Relaxed structures from a DFT study of Zn(acac)2 adsorbed on α-cristobalite SiO2(101) with 4.9 single silanols per nm²

They can include metastable forms and reference structures, such as a clean host or a free molecule. Learned potentials proposed many of the starting structures, and made any amorphous part.

A slab (C10H30O68Si32Zn), relaxed in r2SCAN+rVV10 with the first 40 atoms held:
141
Lattice="12.8567 0 0 -2.0524 12.6918 0 0 0 32" pbc="T T F"
H 7.08 2.814 5
H 3.353 5.987 5
H -0.375 9.16 5
H 8.755 12.333 5
H 1.73 0.184 5.474
H 10.859 3.357 5.474
H 7.132 6.53 5.474
H 3.405 9.703 5.474
O 5.86 1.102 6.332
O 2.133 4.275 6.332
O 11.262 7.448 6.332
O 7.535 10.621 6.332
Si 6.589 2.542 6.355
Si 2.862 5.715 6.355
Si -0.866 8.888 6.355
Si 8.264 12.061 6.355
Si 2.254 0.294 6.843
O 9.267 0.518 6.773
Si 11.383 3.467 6.843
O 5.539 3.691 6.773
Si 7.656 6.64 6.843
O 1.812 6.864 6.773
Si 3.929 9.813 6.843
O 10.941 10.037 6.773
O 0 2.816 6.898
O 9.129 5.989 6.898
O 5.402 9.162 6.898
O 1.675 12.335 6.898
Si 5.232 0.017 7.345
O 2.383 1.84 7.29
Si 1.505 3.19 7.345
O 11.512 5.013 7.29
Si 10.634 6.363 7.345
O 7.785 8.186 7.29
Si 6.907 9.536 7.345
O 4.058 11.358 7.29
O 7.806 2.577 7.414
O 4.078 5.75 7.414
O 0.351 8.923 7.414
O 9.48 12.096 7.414
Si 9.101 1.72 7.844
O 10.409 2.668 7.866
Si 5.378 4.891 7.852
O 6.68 5.848 7.863
Si 1.648 8.065 7.857
O 2.954 9.016 7.865
Si 10.778 11.241 7.856
O -0.771 12.19 7.864
O 5.291 0.63 8.829
O 1.562 3.814 8.83
O 10.675 7 8.826
O 6.911 10.155 8.838
O 8.852 1.152 9.332
O 5.193 4.311 9.347
O 1.435 7.518 9.365
O 10.565 10.719 9.371
O 0.132 2.119 10.229
O 9.221 5.304 10.201
Si 4.629 0.393 10.272
Si 0.911 3.538 10.274
Si 10.009 6.717 10.262
O 5.465 8.511 10.298
Si 6.264 9.92 10.298
O 1.77 11.676 10.275
O 3.621 1.619 10.552
O -0.125 4.737 10.591
O 8.987 7.914 10.616
O 5.271 11.137 10.661
Si 9.392 1.343 10.84
Si 5.672 4.517 10.881
Si 1.91 7.69 10.906
Si 11.051 10.886 10.909
O 10.858 0.683 10.959
O 7.15 3.91 11.114
O 3.38 7.062 11.106
O -0.329 10.272 11.084
O 9.541 2.902 11.244
Si 12.363 1.13 11.348
Si 8.698 4.275 11.346
O 5.774 6.082 11.26
O 2.006 9.242 11.349
O 5.777 0.406 11.407
O 2.055 3.545 11.417
O 11.159 6.697 11.402
Si 4.918 7.447 11.396
O 7.445 9.901 11.406
Si 1.21 10.646 11.399
O -1.719 12.43 11.399
Si 3.396 2.684 11.749
Si -0.369 5.84 11.75
O 8.388 0.58 11.843
O 4.634 3.729 11.835
Si 8.767 9.04 11.757
O 10.025 10.051 11.842
Si 5.063 12.276 11.802
O 0.877 6.868 11.851
O 12.425 1.972 12.735
O 8.918 4.98 12.805
O 5.03 8.06 12.894
O 1.454 11.277 12.878
H 1.289 12.221 13.022
O 3.233 1.813 13.097
H -0.471 4.113 13.147
H 9.819 4.937 13.152
O -0.654 5.066 13.157
H 8.657 7.372 13.239
H 5.9 8.332 13.206
O 8.5 8.323 13.196
H 8.446 12.075 13.218
O 4.934 11.643 13.285
H 4.103 11.203 13.491
H 12.2 1.513 13.575
H 2.703 2.187 13.841
H 2.109 4.964 13.784
H 8.224 10.715 14.325
C 8.47 11.773 14.27
H 3.625 4.483 14.532
C 2.621 4.86 14.745
H 7.706 12.361 14.779
H 0.799 10.023 14.94
H 10.359 10.037 14.88
C 9.814 12.072 14.851
O 12.12 0.636 15.034
O 1.773 2.691 15.101
C 10.7 11.033 15.124
H 2.698 5.84 15.21
H -0.543 9.016 15.523
C 1.888 3.875 15.598
C -0.844 11.154 15.616
C 0.017 9.932 15.698
Zn 0.85 1.226 15.992
O -0.288 12.238 15.998
H 0.508 9.897 16.671
C 1.386 4.256 16.841
H 1.54 5.285 17.13
O 0.465 2.192 17.609
C 0.731 3.426 17.768
C 0.296 4.004 19.082
H 12.076 3.864 19.192
H 0.539 5.059 19.179
H 0.771 3.443 19.889

A slab (C10H30O68Si32Zn), relaxed in r2SCAN+rVV10 with the first 40 atoms held:
141
Lattice="12.8567 0 0 -2.0524 12.6918 0 0 0 32" pbc="T T F"
H 7.08 2.814 5
H 3.353 5.987 5
H -0.375 9.16 5
H 8.755 12.333 5
H 1.73 0.184 5.474
H 10.859 3.357 5.474
H 7.132 6.53 5.474
H 3.405 9.703 5.474
O 5.86 1.102 6.332
O 2.133 4.275 6.332
O 11.262 7.448 6.332
O 7.535 10.621 6.332
Si 6.589 2.542 6.355
Si 2.862 5.715 6.355
Si -0.866 8.888 6.355
Si 8.264 12.061 6.355
Si 2.254 0.294 6.843
O 9.267 0.518 6.773
Si 11.383 3.467 6.843
O 5.539 3.691 6.773
Si 7.656 6.64 6.843
O 1.812 6.864 6.773
Si 3.929 9.813 6.843
O 10.941 10.037 6.773
O 0 2.816 6.898
O 9.129 5.989 6.898
O 5.402 9.162 6.898
O 1.675 12.335 6.898
Si 5.232 0.017 7.345
O 2.383 1.84 7.29
Si 1.505 3.19 7.345
O 11.512 5.013 7.29
Si 10.634 6.363 7.345
O 7.785 8.186 7.29
Si 6.907 9.536 7.345
O 4.058 11.358 7.29
O 7.806 2.577 7.414
O 4.078 5.75 7.414
O 0.351 8.923 7.414
O 9.48 12.096 7.414
Si 9.108 1.719 7.849
Si 10.775 11.237 7.846
O 10.407 2.678 7.864
Si 5.378 4.895 7.852
O 6.682 5.847 7.864
Si 1.648 8.066 7.853
O 2.955 9.015 7.864
O -0.775 12.188 7.865
O 5.242 0.626 8.85
O 1.536 3.831 8.822
O 10.643 6.997 8.831
O 6.979 10.156 8.823
O 8.937 1.139 9.347
O 10.523 10.656 9.327
O 5.193 4.346 9.361
O 1.436 7.506 9.354
O 0.101 2.129 10.22
Si 4.621 0.35 10.32
Si 0.881 3.548 10.262
O 9.24 5.331 10.289
Si 10.011 6.757 10.293
O 5.506 8.496 10.252
Si 6.308 9.904 10.257
O 1.794 11.624 10.277
O 5.279 11.119 10.521
O -0.144 4.742 10.619
O 3.615 1.552 10.719
O 8.993 7.952 10.664
Si 11.086 10.833 10.832
Si 9.43 1.338 10.876
Si 5.682 4.532 10.893
Si 1.946 7.673 10.882
O -0.313 10.16 10.926
O 3.424 7.046 11.043
O 10.901 0.724 11.127
O 7.151 3.904 11.116
O -1.617 12.395 11.22
O 9.53 2.898 11.274
O 5.787 6.083 11.339
O 2.062 9.219 11.339
O 5.796 0.325 11.441
Si 12.459 1.076 11.352
O 2.044 3.545 11.38
Si 8.694 4.275 11.392
O 11.196 6.758 11.395
Si 4.948 7.464 11.374
O 7.452 9.927 11.395
Si 1.182 10.584 11.368
Si 5.102 12.183 11.722
O 8.384 0.543 11.82
Si 3.375 2.73 11.807
O 4.649 3.728 11.839
Si -0.355 5.877 11.756
O 0.929 6.856 11.843
Si 8.79 9.102 11.796
O 10.065 10.091 11.838
O -0.172 1.744 12.826
O 1.123 11.262 12.82
O 8.841 4.901 12.887
O 5.152 8.113 12.854
H 5.044 9.07 12.96
H 9.717 5.21 13.15
O 5.02 11.277 13.068
H 0.723 1.673 13.186
O -0.686 5.167 13.185
O 3.039 2.172 13.287
H -0.379 4.26 13.296
O 8.628 8.479 13.281
H 7.793 8.036 13.461
H 1.826 11.221 13.497
H 3.749 2.039 13.94
H 5.284 11.699 13.907
H 9.772 0.256 14.173
H 9.957 2.027 14.242
H 6.315 4.813 14.217
H 2.582 8.718 14.329
H 4.619 4.272 14.381
H 8.078 3.353 14.591
H 0.93 9.258 14.555
C 9.538 1.156 14.742
C 7.439 2.512 14.82
C 5.621 4.21 14.801
C 8.06 1.265 14.936
C 6.071 2.787 14.903
O 2.648 11.234 15.03
O 5.14 1.913 15.095
C 1.854 9.019 15.087
O 7.453 0.168 15.227
Zn 5.561 0.134 15.707
H 10.014 1.05 15.722
H 5.584 4.622 15.815
H 1.673 8.191 15.768
C 2.349 10.24 15.793
C 2.45 10.247 17.186
O 3.243 12.461 17.58
H 2.161 9.338 17.693
C 2.85 11.323 17.995
C 2.825 11.164 19.486
H 2.493 10.177 19.799
H 3.824 11.358 19.881
H 2.164 11.923 19.911

A slab (C10H30O68Si32Zn), relaxed in r2SCAN+rVV10 with the first 40 atoms held:
141
Lattice="12.8567 0 0 -2.0524 12.6918 0 0 0 32" pbc="T T F"
H 7.08 2.814 5
H 3.353 5.987 5
H -0.375 9.16 5
H 8.755 12.333 5
H 1.73 0.184 5.474
H 10.859 3.357 5.474
H 7.132 6.53 5.474
H 3.405 9.703 5.474
O 5.86 1.102 6.332
O 2.133 4.275 6.332
O 11.262 7.448 6.332
O 7.535 10.621 6.332
Si 6.589 2.542 6.355
Si 2.862 5.715 6.355
Si -0.866 8.888 6.355
Si 8.264 12.061 6.355
Si 2.254 0.294 6.843
O 9.267 0.518 6.773
Si 11.383 3.467 6.843
O 5.539 3.691 6.773
Si 7.656 6.64 6.843
O 1.812 6.864 6.773
Si 3.929 9.813 6.843
O 10.941 10.037 6.773
O 0 2.816 6.898
O 9.129 5.989 6.898
O 5.402 9.162 6.898
O 1.675 12.335 6.898
Si 5.232 0.017 7.345
O 2.383 1.84 7.29
Si 1.505 3.19 7.345
O 11.512 5.013 7.29
Si 10.634 6.363 7.345
O 7.785 8.186 7.29
Si 6.907 9.536 7.345
O 4.058 11.358 7.29
O 7.806 2.577 7.414
O 4.078 5.75 7.414
O 0.351 8.923 7.414
O 9.48 12.096 7.414
Si 5.374 4.888 7.847
Si 9.104 1.718 7.856
O 10.407 2.674 7.864
O 6.678 5.844 7.866
Si 1.653 8.066 7.851
O 2.954 9.022 7.864
Si 10.782 11.239 7.854
O -0.774 12.196 7.863
O 5.249 0.69 8.804
O 1.539 3.838 8.82
O 10.64 6.985 8.838
O 6.902 10.179 8.826
O 5.148 4.277 9.323
O 8.92 1.143 9.357
O 1.473 7.493 9.351
O 10.619 10.678 9.363
Si 4.601 0.42 10.248
O 0.077 2.165 10.214
O 1.821 11.665 10.223
Si 0.862 3.582 10.253
O 9.189 5.359 10.308
Si 9.993 6.765 10.299
O 5.52 8.518 10.302
Si 6.28 9.95 10.297
O 3.536 1.585 10.597
O -0.163 4.782 10.589
O 9.008 7.994 10.648
O 5.256 11.145 10.663
Si 5.655 4.471 10.847
Si 9.399 1.358 10.891
Si 1.966 7.688 10.881
Si -1.742 10.897 10.892
O 7.12 3.83 11.039
O 10.875 0.747 11.132
O 3.433 7.057 11.118
O -0.265 10.3 11.14
O 5.787 6.034 11.208
O 5.779 0.497 11.342
O 9.52 2.925 11.261
O 2.089 9.247 11.277
O -1.642 12.464 11.276
Si 12.416 1.139 11.364
O 2.015 3.594 11.389
Si 8.633 4.273 11.381
O 11.169 6.754 11.413
Si 4.991 7.429 11.377
O 7.484 9.997 11.374
Si 1.291 10.646 11.374
Si 3.329 2.716 11.737
Si -0.356 5.898 11.747
O 4.608 3.702 11.819
O 0.908 6.904 11.822
Si 8.795 9.139 11.781
Si 5.01 12.302 11.778
O 8.367 0.572 11.859
O 10.083 10.114 11.857
O -0.23 1.857 12.818
O 5.316 8.062 12.829
O 1.532 11.344 12.828
O 8.675 4.882 12.882
H 0.68 1.848 13.149
O 2.978 2.011 13.165
H -0.545 4.205 13.192
O -0.575 5.17 13.187
H 9.491 5.278 13.2
H 2.449 11.343 13.152
O 4.548 11.698 13.198
H 3.361 1.142 13.33
H 3.265 5.537 13.336
O 8.581 8.509 13.259
H 7.694 8.163 13.416
H 4.894 7.689 13.63
H 5.088 11.126 13.792
H 7.846 11.021 13.994
H 1.771 5.178 14.214
C 2.782 5.566 14.317
H 0.701 7.129 14.747
H 0.092 10.434 14.653
H 7.082 12.438 14.698
C 2.8 6.969 14.831
C 7.601 11.506 14.941
H 3.372 4.928 14.977
C 1.605 7.664 15
O 3.977 7.451 15.062
H -0.686 8.906 15.13
O 5.611 10.266 15.107
C 1.459 9.007 15.392
C 0.093 9.621 15.383
H 8.518 11.735 15.478
C 6.683 10.624 15.725
O 2.405 9.786 15.752
Zn 4.215 9.181 15.917
H -0.108 10.065 16.36
C 7.003 10.255 17.03
H 7.952 10.602 17.412
O 5.049 9.033 17.645
C 6.2 9.505 17.908
C 6.703 9.216 19.292
H 6.774 8.135 19.421
H 7.671 9.67 19.492
H 5.971 9.574 20.017

A slab (C10H30O68Si32Zn), relaxed in r2SCAN+rVV10 with the first 40 atoms held:
141
Lattice="12.8567 0 0 -2.0524 12.6918 0 0 0 32" pbc="T T F"
H 7.08 2.814 5
H 3.353 5.987 5
H -0.375 9.16 5
H 8.755 12.333 5
H 1.73 0.184 5.474
H 10.859 3.357 5.474
H 7.132 6.53 5.474
H 3.405 9.703 5.474
O 5.86 1.102 6.332
O 2.133 4.275 6.332
O 11.262 7.448 6.332
O 7.535 10.621 6.332
Si 6.589 2.542 6.355
Si 2.862 5.715 6.355
Si -0.866 8.888 6.355
Si 8.264 12.061 6.355
Si 2.254 0.294 6.843
O 9.267 0.518 6.773
Si 11.383 3.467 6.843
O 5.539 3.691 6.773
Si 7.656 6.64 6.843
O 1.812 6.864 6.773
Si 3.929 9.813 6.843
O 10.941 10.037 6.773
O 0 2.816 6.898
O 9.129 5.989 6.898
O 5.402 9.162 6.898
O 1.675 12.335 6.898
Si 5.232 0.017 7.345
O 2.383 1.84 7.29
Si 1.505 3.19 7.345
O 11.512 5.013 7.29
Si 10.634 6.363 7.345
O 7.785 8.186 7.29
Si 6.907 9.536 7.345
O 4.058 11.358 7.29
O 7.806 2.577 7.414
O 4.078 5.75 7.414
O 0.351 8.923 7.414
O 9.48 12.096 7.414
Si 1.648 8.065 7.849
Si 9.107 1.721 7.852
O 10.409 2.676 7.863
Si 5.377 4.892 7.854
O 6.68 5.846 7.863
O 2.953 9.018 7.865
Si 10.778 11.238 7.852
O -0.774 12.191 7.865
O 5.244 0.637 8.83
O 1.544 3.833 8.823
O 10.678 7.002 8.822
O 6.914 10.158 8.839
O 1.429 7.486 9.339
O 10.563 10.674 9.349
O 8.933 1.16 9.356
O 5.183 4.326 9.357
O 0.14 2.108 10.213
O 9.19 5.33 10.195
Si 9.99 6.737 10.248
Si 4.612 0.403 10.293
Si 0.878 3.549 10.257
O 5.466 8.522 10.292
Si 6.269 9.931 10.302
O 1.776 11.679 10.324
O 3.585 1.614 10.61
O -0.189 4.716 10.59
O 8.977 7.947 10.575
O 5.286 11.154 10.67
Si 9.42 1.377 10.886
Si 5.659 4.535 10.892
Si 1.916 7.656 10.872
Si 11.076 10.845 10.876
O -0.309 10.216 11.047
O 10.895 0.769 11.128
O 7.132 3.919 11.124
O 3.386 7.024 11.061
O 9.531 2.945 11.269
O 5.775 6.097 11.283
O 2.031 9.206 11.305
O -1.659 12.401 11.299
O 5.796 0.476 11.383
Si 12.448 1.105 11.368
O 2.025 3.593 11.398
Si 8.675 4.31 11.351
O 11.137 6.719 11.392
Si 4.905 7.458 11.383
O 7.443 9.903 11.421
Si 1.224 10.605 11.409
Si -0.4 5.847 11.729
O 8.387 0.601 11.846
Si 3.352 2.735 11.753
O 4.613 3.745 11.845
O 0.868 6.842 11.802
Si 8.776 9.043 11.752
O 10.037 10.056 11.835
Si 5.048 12.304 11.799
O -0.179 1.828 12.818
O 8.882 5.041 12.8
O 4.964 8.102 12.869
O 1.39 11.259 12.879
H 0.729 1.787 13.15
O 3.007 2.016 13.175
H -0.461 4.185 13.218
H 9.779 5.001 13.158
O -0.71 5.116 13.156
H 8.616 7.322 13.172
O 8.557 8.286 13.172
H 5.799 8.428 13.231
O 4.729 11.702 13.249
H -0.054 8.872 13.331
H 3.429 1.167 13.355
H 1.761 10.682 13.579
H 5.249 10.978 13.642
H 7.608 11.548 14.018
H 4.01 4.709 14.434
C 0.075 8.628 14.388
H -0.583 7.793 14.621
C 1.511 8.303 14.683
O 2.322 9.309 14.681
H 8.46 10.162 14.681
H 1.061 6.253 14.774
O 5.816 9.837 14.808
C 1.856 6.972 14.909
C 7.845 11.024 14.948
H -0.225 9.508 14.96
H 2.386 4.417 15.084
C 3.314 4.964 15.238
C 3.122 6.451 15.239
Zn 4.118 9.053 15.377
O 4.146 7.136 15.546
C 6.583 10.536 15.584
H 8.407 11.687 15.601
H 3.783 4.651 16.172
C 6.304 10.851 16.907
O 4.152 9.866 17.157
H 7.045 11.437 17.432
C 5.128 10.525 17.616
C 4.982 10.996 19.035
H 4.085 11.612 19.112
H 5.843 11.559 19.385
H 4.826 10.128 19.678
